Relaxed structures from a DFT study of HfCp(NMe2)3 adsorbed on bare bixbyite In2O3(111)

They can include metastable forms and reference structures, such as a clean host or a free molecule. Learned potentials proposed many of the starting structures, and made any amorphous part.

A slab (C11H23HfIn48N3O72), relaxed in r2SCAN+rVV10 with the first 40 atoms held:
158
Lattice="14.3236 0 0 -7.1618 12.4046 0 0 0 32" pbc="T T F"
O -0.072 6.263 5
O 1.769 9.211 5
O -1.705 9.331 5
O 3.417 6.011 5.369
O -3.668 6.436 5.37
O 0.243 12.359 5.369
O 10.505 0.03 5.508
O 8.788 2.981 5.468
O 1.933 3.287 5.507
O 5.347 3.3 5.468
O 7.343 6.12 5.468
O 9.039 9.083 5.508
In -0.003 8.268 5.784
In 6.966 1.944 5.857
In 9.152 5.06 5.857
In 5.36 5.396 5.857
In -1.804 5.543 5.966
In 3.259 8.071 5.965
In -1.462 11.191 5.966
In 10.611 2.016 6.104
In 3.6 2.203 6.105
In 1.517 5.307 6.093
In 7.268 8.181 6.105
In -3.327 8.433 6.094
In 1.802 11.065 6.093
In 0.326 2.225 6.333
In -5.4 11.005 6.333
In 5.066 11.575 6.333
O 1.904 0.682 6.372
O 12.775 1.308 6.37
O 6.798 10.41 6.373
O 5.116 0.781 6.595
O 11.085 4.04 6.595
O 5.277 7.579 6.595
O -0.346 4.232 6.854
O 3.665 9.989 6.854
O -3.326 10.585 6.854
O 1.596 7.308 7.069
O -1.633 7.364 7.07
O 0.03 10.133 7.069
O 8.79 5.15 7.94
O 7.218 2.178 7.963
O 5.451 5.06 7.951
O 10.517 1.805 8.233
O 3.474 2.37 8.239
O 7.486 8.207 8.231
O 1.939 4.86 8.353
O -3.912 8.308 8.373
O 1.955 11.642 8.376
O 0.315 1.98 8.468
O -5.584 11.131 8.475
O 5.277 11.682 8.469
In 10.528 3.974 8.738
In 2.056 0.814 8.832
In 5.363 1.276 8.779
In 12.584 1.362 8.827
In 5.6 7.13 8.751
In 6.849 10.222 8.818
In 0 4.127 8.959
In 7.161 4.135 8.952
In -3.555 10.338 8.995
In 3.566 10.34 8.97
In 1.741 6.909 9.105
In -2.042 7.451 9.124
In 0.276 10.47 9.147
In 8.71 1.14 9.207
In 3.792 4.284 9.17
In 8.971 6.975 9.162
O -0.29 6.26 9.443
O 1.873 8.994 9.469
O -1.581 9.55 9.531
O -1.933 3.397 9.58
O 5.179 9.035 9.579
O -3.239 12.376 9.613
O 10.829 5.859 9.665
O 3.798 6.464 9.706
O 6.832 0.085 9.822
O 5.51 3.138 9.952
O 8.868 3.235 9.972
O 7.097 6.07 9.976
O 1.626 0.879 10.88
O 12.744 0.968 10.881
O 7.127 10.547 10.869
O 0.345 4.024 11.077
O -3.79 10.127 11.149
O 3.491 10.688 11.091
O 9.107 0.731 11.327
O 3.239 4.248 11.34
O 9.204 7.497 11.309
O -1.942 7.496 11.398
O 0.326 10.228 11.544
In -0.331 6.026 11.573
O 1.534 6.961 11.593
In 2.082 9.097 11.593
In -1.765 9.595 11.738
In 10.726 6.04 11.782
In 3.704 6.268 11.833
In 5.353 9.61 11.843
In 1.807 2.726 11.933
In -1.506 2.963 11.862
In 8.626 9.482 11.94
In -3.821 12.239 11.892
In 7.171 0.072 11.985
In 11.081 0.21 11.969
In 5.193 3.248 12.033
In 8.987 2.897 12.062
In 7.362 6.341 12.067
In 0.005 0 12.153
O 6.99 2.222 12.438
O 3.804 8.251 12.449
O 3.686 1.849 12.472
O -1.925 4.976 12.455
O 8.987 4.991 12.479
O 5.533 5.319 12.479
O 10.925 2.276 12.606
O 6.924 8.327 12.578
O -1.847 11.623 12.699
O 5.393 11.465 12.95
O 0.099 2.007 12.956
O -5.471 11.328 12.957
H 2.31 11.103 13.523
H -3.813 8.253 13.561
H -1.666 7.138 13.818
N -1.969 9.224 14.011
H 1.03 9.991 14.041
H -0.194 8.08 14.116
H -3.972 9.947 14.084
H 9.267 1.058 14.24
C -3.406 9.019 14.246
N 0.52 12.045 14.205
C 1.501 10.955 14.258
C -1.257 7.995 14.366
H 4.115 2.155 14.633
H 7.679 1.706 14.665
C 8.325 0.837 14.767
H 5.684 1.413 14.787
Hf -1.51 11.262 14.84
N 4.048 0.098 15.054
H 2.046 0.724 15.095
C 4.662 1.399 15.206
H 1.989 10.875 15.234
H -3.618 8.666 15.261
H -1.332 7.751 15.43
C 2.732 0.065 15.643
H -4.857 11.468 15.595
H 8.589 0.709 15.821
H 4.724 1.714 16.259
H 0.31 9.048 16.391
H 2.747 0.401 16.694
C -0.345 9.857 16.675
H -2.346 8.882 16.855
C -1.742 9.772 16.918
H 1.055 11.552 16.933
C 0.048 11.174 16.965
C -2.194 11.031 17.342
C -1.09 11.911 17.348
H 6.059 0.549 17.628
H -3.21 11.281 17.603

A slab (C11H23HfIn48N3O72), relaxed in r2SCAN+rVV10 with the first 40 atoms held:
158
Lattice="14.3236 0 0 -7.1618 12.4046 0 0 0 32" pbc="T T F"
O -0.072 6.263 5
O 1.769 9.211 5
O -1.705 9.331 5
O 3.417 6.011 5.369
O -3.668 6.436 5.37
O 0.243 12.359 5.369
O 10.505 0.03 5.508
O 8.788 2.981 5.468
O 1.933 3.287 5.507
O 5.347 3.3 5.468
O 7.343 6.12 5.468
O 9.039 9.083 5.508
In -0.003 8.268 5.784
In 6.966 1.944 5.857
In 9.152 5.06 5.857
In 5.36 5.396 5.857
In -1.804 5.543 5.966
In 3.259 8.071 5.965
In -1.462 11.191 5.966
In 10.611 2.016 6.104
In 3.6 2.203 6.105
In 1.517 5.307 6.093
In 7.268 8.181 6.105
In -3.327 8.433 6.094
In 1.802 11.065 6.093
In 0.326 2.225 6.333
In -5.4 11.005 6.333
In 5.066 11.575 6.333
O 1.904 0.682 6.372
O 12.775 1.308 6.37
O 6.798 10.41 6.373
O 5.116 0.781 6.595
O 11.085 4.04 6.595
O 5.277 7.579 6.595
O -0.346 4.232 6.854
O 3.665 9.989 6.854
O -3.326 10.585 6.854
O 1.596 7.308 7.069
O -1.633 7.364 7.07
O 0.03 10.133 7.069
O 7.212 2.188 7.949
O 5.462 5.029 7.935
O 8.83 5.164 7.967
O 10.535 1.823 8.234
O 3.465 2.377 8.23
O 7.499 8.207 8.228
O 1.911 4.871 8.372
O -3.899 8.274 8.371
O 1.978 11.653 8.351
O 0.304 2.007 8.476
O -5.593 11.131 8.47
O 5.289 11.688 8.465
In 5.609 7.131 8.732
In 2.04 0.82 8.816
In 5.346 1.282 8.752
In 12.583 1.37 8.825
In 10.527 4.009 8.779
In 6.85 10.216 8.825
In 7.158 4.129 8.957
In -0.019 4.169 8.993
In -3.575 10.318 8.977
In 3.586 10.35 8.963
In 1.729 6.921 9.124
In -2.052 7.399 9.139
In 0.301 10.45 9.111
In 8.718 1.137 9.165
In 3.792 4.282 9.156
In 8.973 6.975 9.203
O 1.886 9.032 9.444
O -1.563 9.494 9.501
O -1.947 3.42 9.614
O -0.328 6.278 9.562
O 5.182 9.036 9.574
O -3.256 12.37 9.579
O 6.829 0.052 9.709
O 3.829 6.45 9.656
O 10.849 5.88 9.84
O 8.855 3.184 9.942
O 5.516 3.104 9.973
O 7.068 6.06 9.954
O 1.612 0.901 10.864
O 12.708 0.979 10.878
O 7.111 10.558 10.878
O 0.271 4.062 11.14
O -3.834 10.08 11.096
O 3.504 10.708 11.081
O 3.219 4.217 11.284
O 9.116 7.525 11.29
O 9.039 0.694 11.353
O 1.656 6.992 11.386
In 2.119 9.117 11.579
In -1.759 9.651 11.629
O 0.369 10.26 11.596
O -1.854 7.568 11.723
In 7.043 0.07 11.837
In -1.549 2.988 11.841
In -0.225 6.088 11.769
In 3.723 6.269 11.776
In -3.843 12.235 11.845
In 1.782 2.728 11.932
In 5.351 9.623 11.857
In 11.054 0.214 11.979
In 8.916 2.852 12.035
In 10.63 6.161 12.002
In 7.3 6.337 12.041
In 8.605 9.489 11.967
In 14.31 0.003 12.15
In 5.142 3.201 12.061
O 8.864 4.916 12.328
O 3.827 8.254 12.441
O 6.94 2.122 12.474
O 5.493 5.282 12.471
O -1.891 11.579 12.45
O 3.632 1.837 12.576
O 10.889 2.295 12.589
O 6.888 8.323 12.599
O -1.953 5.015 12.774
O 0.043 2.002 12.942
O -5.471 11.352 12.94
O 5.375 11.485 12.96
H 2.02 4.785 13.43
H -3.305 8.715 13.663
H -0.926 8.621 13.921
H 0.576 3.868 13.971
N 0.373 5.997 13.998
H 9.292 8.475 14.044
C 1.167 4.77 14.136
H 2.295 6.898 14.112
H 0.973 8.043 14.051
N -3.854 6.728 14.186
C -4.001 8.178 14.307
H 8.361 6.593 14.442
C 1.266 7.073 14.447
H -1.228 2.708 14.729
H 9.235 5.103 14.805
Hf -1.779 5.845 14.763
C 9.288 6.183 14.871
C -1.099 8.86 14.977
H -1.857 9.654 15.019
H 10.565 3.468 15.075
H 1.622 4.701 15.13
H -3.854 8.53 15.333
H -0.167 9.295 15.368
C -1.587 3.426 15.457
H 1.282 7.148 15.541
C 11.401 3.833 15.651
N -1.503 7.678 15.718
H 9.281 6.494 15.924
C -0.782 4.136 16.376
H 0.283 4.037 16.496
C 11.381 4.79 16.702
C -1.616 4.967 17.148
H 10.509 5.284 17.1
C -1.801 8.106 17.076
H -2.406 9.024 17.071
H -2.363 7.357 17.628
H -0.886 8.338 17.642
H -1.282 5.62 17.937

A slab (C11H23HfIn48N3O72), relaxed in r2SCAN+rVV10 with the first 40 atoms held:
158
Lattice="14.3236 0 0 -7.1618 12.4046 0 0 0 32" pbc="T T F"
O -0.072 6.263 5
O 1.769 9.211 5
O -1.705 9.331 5
O 3.417 6.011 5.369
O -3.668 6.436 5.37
O 0.243 12.359 5.369
O 10.505 0.03 5.508
O 8.788 2.981 5.468
O 1.933 3.287 5.507
O 5.347 3.3 5.468
O 7.343 6.12 5.468
O 9.039 9.083 5.508
In -0.003 8.268 5.784
In 6.966 1.944 5.857
In 9.152 5.06 5.857
In 5.36 5.396 5.857
In -1.804 5.543 5.966
In 3.259 8.071 5.965
In -1.462 11.191 5.966
In 10.611 2.016 6.104
In 3.6 2.203 6.105
In 1.517 5.307 6.093
In 7.268 8.181 6.105
In -3.327 8.433 6.094
In 1.802 11.065 6.093
In 0.326 2.225 6.333
In -5.4 11.005 6.333
In 5.066 11.575 6.333
O 1.904 0.682 6.372
O 12.775 1.308 6.37
O 6.798 10.41 6.373
O 5.116 0.781 6.595
O 11.085 4.04 6.595
O 5.277 7.579 6.595
O -0.346 4.232 6.854
O 3.665 9.989 6.854
O -3.326 10.585 6.854
O 1.596 7.308 7.069
O -1.633 7.364 7.07
O 0.03 10.133 7.069
O 5.465 5.037 7.941
O 7.212 2.193 7.951
O 8.823 5.164 7.963
O 10.528 1.827 8.237
O 3.467 2.38 8.231
O 7.499 8.204 8.234
O 1.922 4.866 8.368
O -3.901 8.275 8.379
O 1.977 11.655 8.352
O 0.307 2.005 8.474
O -5.598 11.136 8.469
O 5.283 11.686 8.465
In 5.614 7.13 8.739
In 2.04 0.823 8.823
In 5.343 1.286 8.751
In 12.584 1.369 8.816
In 10.528 4.01 8.774
In 6.847 10.216 8.823
In 7.157 4.134 8.953
In -0.01 4.164 8.988
In -3.579 10.323 8.971
In 3.581 10.344 8.961
In 1.725 6.912 9.125
In -2.048 7.404 9.149
In 0.301 10.456 9.108
In 8.713 1.141 9.169
In 3.794 4.282 9.165
In 8.979 6.974 9.214
O 1.881 9.024 9.441
O -0.325 6.26 9.54
O -1.569 9.521 9.477
O -1.939 3.416 9.6
O 5.18 9.034 9.576
O -3.259 12.375 9.581
O 6.823 0.059 9.706
O 3.832 6.447 9.665
O 10.833 5.871 9.827
O 5.514 3.111 9.977
O 8.849 3.204 9.953
O 7.087 6.062 9.973
O 1.615 0.911 10.874
O 12.726 0.971 10.868
O 7.107 10.559 10.874
O 0.291 4.061 11.139
O -3.847 10.085 11.087
O 3.494 10.698 11.079
O 9.026 0.689 11.344
O 3.224 4.221 11.311
O 9.143 7.515 11.339
O 1.637 6.972 11.387
O -1.867 7.563 11.578
In 2.101 9.106 11.574
In -1.765 9.653 11.603
O 0.359 10.257 11.581
In 7.038 0.073 11.833
In -1.542 2.986 11.814
In -0.261 6.073 11.758
In 3.724 6.268 11.784
In -3.845 12.238 11.845
In 5.341 9.622 11.854
In 11.051 0.208 11.953
In 1.788 2.736 11.957
In 8.912 2.869 12.034
In 10.678 6.16 11.997
In 8.591 9.495 11.963
In 14.31 0.01 12.15
In 5.144 3.205 12.069
In 7.321 6.331 12.064
O 8.91 4.94 12.44
O 3.811 8.25 12.445
O -1.893 11.575 12.444
O 6.945 2.132 12.474
O 10.883 2.28 12.513
O 5.507 5.286 12.476
O 3.639 1.835 12.586
O 6.884 8.324 12.59
O -1.971 4.98 12.71
O 0.048 2.017 12.95
O -5.475 11.349 12.943
O 5.372 11.487 12.948
H -3.685 8.848 13.341
H 2.035 5.169 13.615
H 1.763 7.516 13.751
N 0.181 6.141 14.042
H 0.157 8.258 13.959
H -2.136 8.497 14.145
H 0.72 4.091 14.151
H 8.696 7.468 14.207
C -3.219 8.354 14.208
C 1.166 5.082 14.294
N -3.57 6.925 14.26
C 0.812 7.447 14.291
H -1.386 2.545 14.532
H 10.371 3.317 14.481
H 9.024 5.791 14.684
C 9.38 6.815 14.772
Hf -1.874 5.674 14.87
H -3.56 8.894 15.093
C 12.435 3.187 15.245
C 11.083 3.585 15.244
H 1.573 5.124 15.312
H 1.035 7.621 15.343
H 9.31 7.138 15.817
C -1.266 3.777 16.375
C 10.862 4.401 16.38
N -1.391 7.09 16.351
H -0.231 3.658 16.661
H 9.929 4.862 16.666
H 0.528 6.262 16.701
H -3.364 7.769 16.709
C -2.247 4.505 17.085
C -0.211 6.91 17.173
C -2.378 7.77 17.167
H 0.281 7.867 17.407
H -2.098 8.816 17.36
H -2.091 5.06 17.996
H -0.461 6.447 18.142
H -2.488 7.287 18.154

A slab (C11H23HfIn48N3O72), relaxed in r2SCAN+rVV10 with the first 40 atoms held:
158
Lattice="14.3236 0 0 -7.1618 12.4046 0 0 0 32" pbc="T T F"
O -0.072 6.263 5
O 1.769 9.211 5
O -1.705 9.331 5
O 3.417 6.011 5.369
O -3.668 6.436 5.37
O 0.243 12.359 5.369
O 10.505 0.03 5.508
O 8.788 2.981 5.468
O 1.933 3.287 5.507
O 5.347 3.3 5.468
O 7.343 6.12 5.468
O 9.039 9.083 5.508
In -0.003 8.268 5.784
In 6.966 1.944 5.857
In 9.152 5.06 5.857
In 5.36 5.396 5.857
In -1.804 5.543 5.966
In 3.259 8.071 5.965
In -1.462 11.191 5.966
In 10.611 2.016 6.104
In 3.6 2.203 6.105
In 1.517 5.307 6.093
In 7.268 8.181 6.105
In -3.327 8.433 6.094
In 1.802 11.065 6.093
In 0.326 2.225 6.333
In -5.4 11.005 6.333
In 5.066 11.575 6.333
O 1.904 0.682 6.372
O 12.775 1.308 6.37
O 6.798 10.41 6.373
O 5.116 0.781 6.595
O 11.085 4.04 6.595
O 5.277 7.579 6.595
O -0.346 4.232 6.854
O 3.665 9.989 6.854
O -3.326 10.585 6.854
O 1.596 7.308 7.069
O -1.633 7.364 7.07
O 0.03 10.133 7.069
O 7.218 2.202 7.963
O 5.454 5.042 7.961
O 8.805 5.161 7.966
O 3.469 2.383 8.244
O 7.484 8.205 8.246
O 10.528 1.812 8.253
O 1.923 4.866 8.399
O -3.914 8.296 8.385
O 1.972 11.645 8.387
O 0.303 1.986 8.487
O -5.597 11.145 8.492
O 5.275 11.684 8.499
In 5.346 1.286 8.749
In 10.522 3.996 8.744
In 5.602 7.106 8.734
In 2.05 0.83 8.802
In 12.589 1.356 8.808
In 6.852 10.216 8.789
In -0.001 4.133 8.973
In 7.162 4.137 8.974
In -3.572 10.332 8.974
In 3.56 10.332 8.959
In 1.742 6.916 9.12
In -2.052 7.431 9.109
In 0.29 10.458 9.113
In 8.696 1.155 9.169
In 3.802 4.286 9.178
In 8.968 6.974 9.191
O -0.319 6.255 9.517
O 1.877 9.01 9.519
O -1.57 9.515 9.522
O -1.944 3.375 9.605
O 5.175 9.022 9.558
O -3.272 12.385 9.612
O 6.809 0.058 9.728
O 10.858 5.875 9.74
O 3.808 6.468 9.729
O 5.525 3.106 9.995
O 8.872 3.231 10.002
O 7.089 6.07 10.006
O 1.61 0.948 10.897
O 7.076 10.55 10.893
O 12.801 0.965 10.97
O -3.85 10.101 11.112
O 3.572 10.69 11.125
O 0.296 3.945 11.151
O 9.019 0.716 11.324
O 3.256 4.226 11.324
O 9.176 7.487 11.353
In -0.343 6.065 11.643
O 1.549 6.943 11.577
O 0.362 10.282 11.633
O -1.923 7.576 11.653
In 2.065 9.095 11.65
In 5.353 9.46 11.717
In -1.763 9.655 11.656
In -1.59 3.015 11.786
In -3.802 12.24 11.835
In 7.034 0.082 11.859
In 10.995 0.234 11.864
In 10.712 6.088 11.866
In 3.706 6.248 11.86
In 1.861 2.757 11.959
In 8.623 9.47 11.961
In 0.077 0 12.057
In 8.935 2.893 12.096
In 5.198 3.215 12.082
In 7.352 6.311 12.103
O 6.978 2.136 12.529
O -1.941 4.975 12.487
O 8.985 4.975 12.534
O 5.524 5.291 12.522
O 3.799 8.246 12.475
O -1.895 11.578 12.493
O 3.671 1.831 12.592
O 10.914 2.226 12.61
O 6.914 8.329 12.619
O -5.481 11.357 12.952
O 5.393 11.445 12.988
H 1.548 4.842 13.05
O 0.178 1.992 13.268
H 5.373 11.33 13.942
C 1.46 4.676 14.113
H -0.619 5.385 14.525
H 11.903 3.057 14.669
H 3.466 3.88 14.668
H 3.539 1.56 14.823
C 0.338 5.039 14.893
C 2.486 4.221 14.966
H 11.803 0.569 15.198
H -5.877 11.63 15.22
Hf 0.469 2.455 15.267
N 13.833 0.161 15.531
C 7.396 11.524 15.459
H 6.982 10.522 15.611
C 11.895 3.236 15.748
C 3.355 1.298 15.865
H 11.753 4.321 15.9
H 4.966 11.347 15.899
C 5.268 12.403 15.887
H 3.727 0.272 16.006
H 10.991 2.739 16.139
N 1.949 1.374 16.192
C 0.698 4.845 16.245
C 2.002 4.321 16.292
N -1.232 2.749 16.395
H 3.969 1.952 16.511
H 12.264 0.422 16.877
H 0.066 5.046 17.096
H 2.545 4.037 17.181
C 1.709 0.86 17.52
H -5.14 12.21 17.609
H 0.65 0.898 17.787
C -1.295 2.94 17.818
H -1.582 3.972 18.086
H 2.268 1.423 18.287
H 12.279 2.281 18.291
H -0.334 2.738 18.298
